Relaxed surfaces of Ni2Pt3 (P-1)

Miller indices refer to the conventional cell with roughly a = 4.7 Å, b = 4.7 Å, c = 7.1 Å, alpha = 70.9°, beta = 71.5°, gamma = 81.0°. A slab's termination, or an adsorbate's site, needn't be the most stable one. Unless it was free, the lattice is the bulk crystal's, which may come from another functional.

A (100) slab (12 Ni and 18 Pt atoms, net moment 18.1 μB), relaxed in r2SCAN:
30
Lattice="4.6585 0 0 2.2655 6.682 0 0 0 25.2917" pbc="T T F"
Pt 4.222 0.719 7.115
Ni 1.882 2.021 7.187
Ni 4.192 3.341 7.198
Pt 1.864 4.63 7.154
Pt 4.199 5.982 7.159
Pt 1.104 0.623 9.337
Pt 3.412 2.095 9.315
Pt 5.761 3.462 9.394
Ni 3.426 4.708 9.371
Ni 5.685 6.009 9.371
Pt 4.968 2.044 11.539
Ni 2.632 3.344 11.526
Ni 4.892 4.663 11.536
Pt 2.554 5.906 11.516
Pt 2.651 0.585 11.593
Pt 4.121 3.383 13.698
Ni 4.139 0.624 13.766
Pt 1.803 1.924 13.753
Pt 1.825 4.744 13.776
Ni 4.145 5.988 13.756
Pt 1.011 0.506 15.898
Ni 3.351 4.641 15.921
Ni 5.61 5.942 15.921
Pt 3.36 1.873 15.976
Pt 5.668 3.345 15.955
Ni 2.579 0.627 18.093
Ni 4.89 1.947 18.105
Pt 4.838 4.669 18.132
Pt 2.515 6.02 18.137
Pt 2.549 3.249 18.176

A (121) slab (20 Ni and 30 Pt atoms, net moment 31.1 μB), relaxed in r2SCAN:
50
Lattice="7.1092 0 0 2.9372 8.8139 0 0 0 23.0368" pbc="T T F"
Pt 0.764 0.124 7.129
Pt 7.35 2.801 7.11
Pt 4.685 3.616 7.147
Pt 4.193 6.238 7.121
Ni 5.3 0.987 7.167
Ni 2.755 1.849 7.182
Ni 2.227 4.524 7.226
Ni 6.767 5.38 7.179
Pt 8.722 7.099 7.159
Pt 6.276 8.135 7.186
Ni 2.293 0.345 9.346
Pt 6.783 1.208 9.34
Pt 4.214 2.033 9.294
Pt 6.337 3.919 9.338
Ni 3.715 4.771 9.313
Ni 8.292 5.644 9.321
Pt 5.817 6.559 9.299
Pt 1.795 3.088 9.365
Pt 3.11 7.391 9.377
Ni 7.757 8.299 9.394
Ni 3.785 0.615 11.491
Pt 1.32 1.521 11.483
Ni 3.244 3.266 11.546
Ni 7.836 4.131 11.53
Pt 5.222 4.992 11.504
Pt 2.646 5.813 11.479
Pt 4.745 7.702 11.533
Ni 9.239 8.563 11.506
Pt 5.709 2.359 11.554
Pt 7.32 6.881 11.557
Ni 2.21 4.395 13.643
Pt 5.234 0.792 13.672
Pt 2.815 1.847 13.743
Pt 7.355 2.672 13.696
Ni 4.736 3.535 13.691
Pt 6.856 5.303 13.66
Pt 4.149 6.135 13.738
Ni 8.784 7.05 13.715
Ni 6.251 7.923 13.724
Pt 3.629 8.775 13.699
Ni 7.74 8.17 15.81
Pt 2.344 0.265 15.89
Pt 6.788 1.079 15.927
Ni 4.274 2.032 15.855
Ni 1.729 2.893 15.87
Pt 6.265 3.756 15.907
Pt 3.69 4.559 15.85
Pt 8.353 5.595 15.877
Pt 5.773 6.456 15.916
Ni 3.2 7.314 15.858

A (1-12) slab (20 Ni and 30 Pt atoms, net moment 30.6 μB), relaxed in r2SCAN:
50
Lattice="7.0634 0 0 2.9817 8.8259 0 0 0 23.19" pbc="T T F"
Ni 0.992 0.822 7.25
Ni 5.534 1.754 7.232
Pt 2.995 2.574 7.194
Ni 7.537 3.452 7.239
Pt 5.057 4.338 7.166
Pt 2.465 5.262 7.193
Pt 7.028 6.176 7.211
Pt 4.474 7.101 7.236
Ni 9.007 7.891 7.234
Pt 6.551 8.81 7.264
Pt 6.47 0.462 9.274
Ni 3.981 1.375 9.386
Pt 1.484 2.226 9.358
Pt 5.992 3.143 9.363
Ni 5.474 5.82 9.407
Ni 7.453 7.543 9.363
Ni 4.976 8.439 9.385
Pt 3.485 4.071 9.497
Pt 7.978 5.003 9.48
Pt 3.021 6.724 9.53
Pt 5 0.149 11.488
Pt 5.915 7.216 11.491
Pt 2.444 1.041 11.56
Pt 7.015 1.995 11.63
Ni 1.94 3.739 11.594
Ni 3.941 5.454 11.604
Ni 8.5 6.408 11.586
Ni 3.437 8.123 11.596
Pt 4.459 2.887 11.702
Pt 6.526 4.646 11.699
Pt 2.356 5.138 13.66
Pt 4.463 6.859 13.71
Pt 8.956 7.792 13.693
Pt 0.912 0.811 13.832
Ni 5.478 1.661 13.804
Ni 7.464 3.423 13.805
Ni 4.988 4.32 13.827
Ni 6.966 6.043 13.783
Pt 6.449 8.719 13.827
Pt 2.989 2.575 13.916
Ni 1.403 2.215 15.94
Pt 5.889 3.052 15.926
Pt 6.464 0.462 15.996
Ni 3.925 1.282 15.958
Ni 3.433 3.971 15.956
Pt 7.966 4.761 15.954
Pt 5.412 5.687 15.979
Pt 2.912 6.6 15.997
Pt 7.384 7.525 16.024
Ni 4.904 8.41 15.951

A (013) slab (20 Ni and 30 Pt atoms, net moment 30.9 μB), relaxed in r2SCAN:
50
Lattice="4.6506 0 0 -0.1272 13.4817 0 0 0 23.1347" pbc="T T F"
Pt 2.528 12.878 7.139
Ni 2.628 2.051 7.238
Pt 0.338 3.309 7.244
Ni 2.598 4.726 7.211
Pt 0.3 5.979 7.236
Pt 2.613 7.378 7.211
Pt 0.251 8.759 7.189
Pt 2.604 10.147 7.163
Ni 0.235 11.49 7.201
Ni 0.374 0.69 7.255
Pt 3.273 3.438 9.268
Ni 3.352 6.097 9.331
Pt 0.942 12.837 9.331
Pt 3.417 0.745 9.36
Ni 1.053 2.048 9.363
Ni 1.025 4.763 9.391
Ni 3.318 8.788 9.424
Pt 1.118 7.38 9.49
Pt 0.953 10.06 9.472
Pt 3.301 11.449 9.451
Pt 1.761 3.422 11.501
Pt 4.094 4.806 11.475
Pt 4.043 7.483 11.482
Ni 4.01 12.849 11.549
Pt 4.138 2.038 11.633
Ni 1.761 6.092 11.586
Ni 1.773 8.815 11.579
Ni 3.998 10.126 11.555
Pt 1.804 0.654 11.66
Pt 1.728 11.458 11.653
Pt 0.003 11.562 13.644
Ni 0.223 0.697 13.744
Pt 2.47 7.492 13.683
Pt 0.167 8.882 13.663
Ni 2.453 10.154 13.711
Ni 0.195 3.412 13.772
Pt 2.481 4.715 13.775
Pt 0.179 6.104 13.803
Ni 2.419 12.844 13.804
Pt 2.626 2.022 13.866
Ni 3.301 0.733 15.923
Pt 0.91 2.15 15.891
Ni 3.27 3.409 15.897
Ni 0.873 4.77 15.88
Ni 0.886 7.452 15.934
Pt 0.87 10.182 15.946
Pt 3.158 11.564 15.923
Pt 0.821 12.963 15.898
Pt 3.244 6.064 15.996
Pt 3.167 8.794 15.972

A (012) slab (16 Ni and 24 Pt atoms, net moment 24.2 μB), relaxed in r2SCAN:
40
Lattice="4.6506 0 0 -0.8327 9.6788 0 0 0 26.1409" pbc="T T F"
Ni 2.554 1.159 7.363
Pt 0.325 2.282 7.566
Ni 2.549 3.633 7.855
Pt 0.208 4.843 8.098
Pt 2.546 6.174 8.357
Pt 0.177 7.495 8.606
Pt 2.519 8.863 8.778
Ni 1.007 0.398 9.164
Pt 3.313 1.832 9.545
Ni 1.054 3.167 9.925
Ni 3.318 4.447 10.176
Pt 1.068 5.731 10.588
Ni 3.293 7.099 10.83
Pt 0.946 8.341 11.114
Pt 3.298 9.672 11.411
Pt 1.758 1.366 11.653
Pt 4.111 2.729 11.966
Ni 1.776 3.981 12.289
Pt 4.009 5.34 12.555
Ni 1.761 6.62 12.94
Ni -0.64 7.883 13.201
Pt 1.762 9.164 13.586
Ni 0.177 0.844 13.852
Pt 2.493 2.096 14.175
Pt 0.196 3.459 14.488
Pt 2.473 4.831 14.73
Pt 0.175 6.163 15.027
Ni 2.478 7.405 15.311
Pt 0.053 8.772 15.553
Ni 3.286 0.378 15.965
Ni 0.899 1.658 16.216
Pt 3.291 2.993 16.595
Ni 0.946 4.426 16.977
Pt 3.252 5.64 17.363
Pt 0.944 7.008 17.535
Pt 3.225 8.33 17.784
Pt 0.912 9.66 18.043
Ni 4.055 1.192 18.286
Pt 1.628 2.543 18.575
Ni 4.05 3.666 18.777

A (1-11) slab (16 Ni and 24 Pt atoms, net moment 24.5 μB), relaxed in r2SCAN:
40
Lattice="7.0634 0 0 -0.5551 7.0875 0 0 0 24.8934" pbc="T T F"
Ni 4.614 2.968 7.399
Pt 0.043 2.348 7.677
Ni 2.517 1.391 7.827
Pt 5.065 0.622 7.989
Pt -0.01 6.879 8.238
Pt 2.493 6.034 8.434
Pt 5.064 5.116 8.615
Ni 0.489 4.411 9.037
Pt 2.917 3.491 9.147
Ni 5.502 2.659 9.618
Ni 0.997 1.776 9.909
Pt 3.555 1.055 10.234
Ni 6.036 0.12 10.435
Pt 0.939 6.427 10.739
Pt 3.504 5.56 10.969
Pt 5.999 4.664 11.162
Pt 1.499 3.779 11.445
Ni 4.006 3.019 11.767
Pt 6.475 2.126 11.954
Ni 2.01 1.377 12.296
Ni 4.478 0.498 12.597
Pt 6.521 6.837 12.939
Ni 1.927 5.944 13.126
Pt 4.433 5.183 13.448
Pt -0.067 4.298 13.732
Pt 2.429 3.403 13.924
Pt 4.993 2.535 14.154
Ni 0.452 1.755 14.459
Pt 2.933 0.82 14.659
Ni 5.491 0.099 14.984
Ni 0.43 6.303 15.276
Pt 3.015 5.471 15.746
Ni 5.444 4.551 15.856
Pt 0.869 3.847 16.278
Pt 3.439 2.928 16.459
Pt 5.942 2.083 16.655
Pt 1.423 1.253 16.904
Ni 3.971 0.484 17.066
Pt 5.89 6.615 17.217
Ni 1.319 5.995 17.494

A (112) slab (16 Ni and 24 Pt atoms, net moment 23.5 μB), relaxed in r2SCAN:
40
Lattice="6.0636 0 0 0.0076 7.5959 0 0 0 26.0997" pbc="T T F"
Ni 0.021 7.585 7.434
Pt 1.809 5.835 7.804
Ni 1.792 1.801 7.98
Pt 3.611 0.06 8.349
Pt 3.524 3.744 8.321
Pt 5.411 1.914 8.764
Pt 5.374 5.713 8.847
Pt 1.149 3.793 9.365
Ni 1.239 7.582 9.543
Ni 3.036 1.881 10.097
Ni 3.091 5.68 10.085
Pt 4.873 3.827 10.725
Ni 4.893 7.569 10.686
Pt 0.623 1.823 11.22
Pt 0.604 5.738 11.347
Pt 2.495 7.535 11.768
Pt 2.439 3.869 11.87
Pt 4.283 1.846 12.426
Ni 4.277 5.714 12.446
Ni 0.021 7.572 13.038
Ni 0.038 3.8 13.062
Pt 1.832 1.93 13.673
Ni 1.846 5.658 13.654
Pt 3.684 7.503 14.23
Pt 3.627 3.837 14.332
Pt 5.519 5.634 14.753
Pt 5.492 1.953 14.88
Ni 1.229 3.803 15.414
Pt 1.249 7.545 15.374
Ni 3.079 1.895 16.003
Ni 3.031 5.692 16.014
Ni 4.883 3.79 16.556
Pt 4.973 7.579 16.735
Pt 0.704 1.862 17.336
Pt 0.749 5.659 17.252
Pt 2.59 0.032 17.779
Pt 2.504 3.716 17.75
Ni 4.323 1.976 18.12
Pt 4.314 5.537 18.296
Ni 0.037 3.787 18.666

A (11-2) slab (24 Ni and 36 Pt atoms, net moment 35.2 μB), relaxed in r2SCAN:
60
Lattice="6.0636 0 0 0.0317 11.9016 0 0 0 23.8954" pbc="T T F"
Pt 4.276 2.291 7.238
Pt 1.836 3.539 7.217
Pt 5.462 4.71 7.179
Pt 0.569 7.268 7.177
Ni 3.004 0.052 7.308
Pt 0.613 1.145 7.304
Ni 3.045 5.902 7.319
Pt 5.477 10.732 7.28
Ni 4.347 8.387 7.363
Ni 1.686 9.629 7.387
Pt 2.442 7.774 8.948
Pt 4.841 6.558 9.042
Pt 3.575 10.239 9.013
Ni 4.861 0.642 9.116
Ni 6.067 2.953 9.106
Pt 1.253 5.335 9.108
Ni 0.029 8.97 9.095
Ni 1.214 11.325 9.137
Pt 2.476 1.702 9.165
Pt 3.657 4.116 9.199
Pt 5.45 10.751 10.915
Ni 3.041 0.024 11.009
Pt 0.574 1.29 10.972
Ni 4.256 2.361 11.004
Ni 1.834 3.608 11.007
Pt 5.517 4.659 11.05
Ni 3.024 5.936 10.982
Pt 4.266 8.295 11.002
Pt 1.82 9.563 10.957
Pt 0.615 7.113 11.067
Pt 2.427 1.829 12.829
Pt 3.589 4.283 12.846
Pt 4.84 0.647 12.894
Ni 0.019 3.006 12.913
Ni 1.209 5.334 12.888
Ni 4.85 6.581 12.891
Pt 2.468 7.652 12.923
Ni 6.065 8.918 12.886
Pt 1.254 11.281 12.939
Pt 3.688 10.093 12.98
Pt 5.449 4.827 14.696
Pt 0.566 7.241 14.731
Pt 1.79 3.607 14.788
Ni 3.039 5.989 14.79
Ni 4.245 8.3 14.779
Ni 1.86 9.519 14.759
Ni 3.045 11.874 14.8
Pt 0.601 1.169 14.947
Pt 4.265 2.385 14.853
Pt 5.562 10.605 14.883
Ni 4.759 0.555 16.532
Ni 1.388 11.215 16.508
Ni 6.061 3.04 16.576
Pt 2.429 7.797 16.591
Ni 0.038 8.891 16.587
Pt 3.661 10.112 16.615
Pt 2.473 1.675 16.718
Pt 3.644 4.232 16.716
Pt 1.206 5.403 16.678
Pt 4.83 6.652 16.657

A (-121) slab (24 Ni and 36 Pt atoms, net moment 36.9 μB), relaxed in r2SCAN:
60
Lattice="7.5959 0 0 -1.8851 9.4194 0 0 0 23.8481" pbc="T T F"
Pt 5.713 8.448 7.134
Pt 2.079 0.905 7.159
Pt 5.539 1.072 7.191
Ni -0.01 2.857 7.228
Pt 5.77 4.667 7.169
Pt 1.86 4.767 7.152
Ni -0.014 6.576 7.249
Pt 3.782 6.617 7.154
Ni 3.804 2.876 7.257
Ni 1.933 8.432 7.266
Pt -0.027 1.007 8.974
Pt 1.93 2.808 9.031
Pt 3.892 4.695 9.037
Ni 1.91 6.62 9.033
Pt 0.045 8.37 9.02
Pt 3.719 8.53 9.037
Ni 3.786 0.982 9.084
Ni 5.692 2.828 9.078
Pt -0.034 4.828 9.075
Ni 5.706 6.602 9.053
Ni 5.686 0.965 10.923
Pt -0.076 2.853 10.95
Ni 1.909 0.983 10.977
Pt 3.848 2.776 10.971
Pt 1.873 4.785 10.962
Ni 5.718 4.754 10.96
Ni 0.003 6.602 10.978
Pt 3.853 6.585 10.969
Pt 5.801 8.486 10.965
Pt 1.845 8.611 10.977
Pt 0.039 0.936 12.886
Ni 3.79 0.968 12.888
Pt 1.987 2.869 12.898
Pt 5.659 2.946 12.877
Ni 0.003 4.739 12.871
Ni 3.822 4.757 12.925
Pt 5.777 6.53 12.871
Pt 1.821 6.655 12.883
Ni 0.023 8.539 12.871
Pt 3.769 8.556 12.879
Pt 1.945 0.894 14.773
Pt 5.615 1.027 14.811
Pt -0.019 2.914 14.817
Ni 3.815 2.893 14.77
Ni 5.721 4.739 14.764
Pt 3.903 6.612 14.811
Pt -0.019 6.771 14.828
Ni 1.916 8.539 14.796
Ni 5.713 8.521 14.815
Pt 1.939 4.715 14.874
Ni 5.703 2.846 16.591
Ni 1.922 2.864 16.62
Ni 5.689 6.709 16.582
Ni 0.04 8.565 16.599
Pt 0.052 0.955 16.696
Pt 3.737 1.055 16.68
Pt 3.968 4.65 16.657
Pt -0.167 4.817 16.689
Pt 1.909 6.693 16.714
Pt 3.841 8.524 16.694

A (10-1) slab (16 Ni and 24 Pt atoms, net moment 24 μB), relaxed in r2SCAN:
40
Lattice="4.6585 0 0 -1.6887 9.1356 0 0 0 27.1582" pbc="T T F"
Ni 1.867 2.218 7.397
Pt 4.217 1.061 7.887
Ni 3.535 5.754 8.039
Pt 1.221 4.682 8.402
Pt 0.214 8.98 8.488
Pt 3.514 3.435 8.865
Pt 2.54 7.793 8.99
Pt 1.144 2.155 9.742
Ni 0.278 6.721 9.745
Ni 3.413 0.988 10.411
Ni 2.619 5.586 10.361
Pt 0.28 4.428 10.997
Ni -0.553 8.984 11.015
Pt 1.807 7.889 11.607
Pt 2.65 3.167 11.73
Pt -0.549 6.674 12.215
Pt 0.294 1.931 12.31
Ni 2.633 0.854 12.912
Pt 1.819 5.405 12.96
Ni -0.514 4.275 13.586
Ni -1.328 8.847 13.572
Ni 1.873 3.133 14.246
Pt 0.998 7.717 14.198
Pt 4.212 2.056 14.848
Pt 3.367 6.449 14.943
Pt 1.856 0.82 15.428
Pt 1.01 5.234 15.551
Ni 3.37 4.139 16.144
Pt 2.538 8.694 16.161
Ni 1.092 2.999 16.747
Ni 0.199 7.536 16.797
Pt 3.362 1.832 17.416
Ni 2.539 6.401 17.413
Pt 0.277 5.329 18.168
Pt 0.991 0.552 18.293
Pt 2.603 4.142 18.67
Pt 1.596 8.441 18.757
Ni -0.718 7.369 19.119
Pt 0.289 2.926 19.271
Ni 2.639 1.769 19.761

A (11-1) slab (20 Ni and 30 Pt atoms, net moment 29.1 μB), relaxed in r2SCAN:
50
Lattice="6.0636 0 0 -3.0062 9.1237 0 0 0 26.3196" pbc="T T F"
Ni -1.342 6.433 7.458
Pt 2.543 7.585 7.546
Ni 0.027 8.708 7.82
Pt 0.641 0.746 7.942
Pt 4.269 1.82 8.099
Pt 1.809 3.073 8.34
Pt -0.643 4.222 8.478
Ni 3.006 5.402 8.811
Pt 0.618 6.581 8.966
Ni -1.773 7.768 9.397
Ni 1.818 8.966 9.629
Pt 2.485 0.893 9.896
Ni -0.009 2.111 10.067
Pt 3.653 3.269 10.359
Pt 1.246 4.425 10.572
Pt -1.211 5.652 10.762
Pt 2.411 6.844 10.998
Ni 0.012 7.945 11.289
Pt 0.567 0.096 11.538
Ni 4.255 1.142 11.811
Ni 1.842 2.355 12.064
Pt -0.559 3.373 12.313
Ni 3.015 4.604 12.523
Pt 0.613 5.762 12.855
Pt -1.79 6.916 13.049
Pt 1.826 8.187 13.271
Pt 2.429 0.218 13.465
Ni 0.028 1.376 13.797
Pt 3.601 2.607 14.006
Ni 1.201 3.624 14.255
Ni -1.213 4.837 14.509
Pt 2.475 5.883 14.781
Ni 0.024 7.159 15.031
Pt -2.375 8.259 15.321
Pt 4.253 0.328 15.558
Pt 1.796 1.555 15.748
Pt -0.61 2.711 15.96
Ni 3.051 3.869 16.253
Pt 0.558 5.087 16.424
Ni -1.782 6.137 16.691
Ni 1.809 7.335 16.923
Pt -0.582 8.523 17.353
Ni 0.036 0.577 17.508
Pt 3.686 1.758 17.841
Pt 1.233 2.906 17.98
Pt -1.227 4.16 18.221
Pt 2.401 5.234 18.377
Ni 0.009 6.396 18.499
Pt 3.557 7.519 18.774
Ni 1.378 8.671 18.861

A (101) slab (12 Ni and 18 Pt atoms, net moment 17.9 μB), relaxed in r2SCAN:
30
Lattice="4.6585 0 0 1.5611 6.9357 0 0 0 26.9276" pbc="T T F"
Ni 1.075 2.561 7.404
Pt 3.385 3.55 7.941
Ni 0.306 0.135 8.126
Pt 2.656 1.055 8.642
Pt 5.704 4.762 8.718
Pt 4.939 2.115 9.674
Pt 3.396 5.699 9.667
Pt 2.544 3.277 10.545
Ni 5.69 6.671 10.523
Ni 1.754 0.73 11.326
Ni 4.888 4.263 11.338
Pt 4.075 1.774 12.158
Ni 2.52 5.268 12.154
Pt 4.84 6.241 12.936
Pt 1.725 2.929 13.068
Pt 0.965 0.308 13.86
Pt 4.069 3.932 13.992
Pt 3.273 1.463 14.769
Ni 1.731 4.904 14.773
Ni 0.936 2.506 15.601
Ni 4.021 5.909 15.59
Ni 3.22 3.502 16.404
Pt 1.707 6.895 16.383
Pt 2.409 1.122 17.253
Pt 5.513 4.474 17.261
Pt 3.206 5.41 18.21
Pt 4.693 2.182 18.285
Ni 2.384 3.102 18.801
Pt 5.525 6.623 18.986
Ni 1.614 0.676 19.524
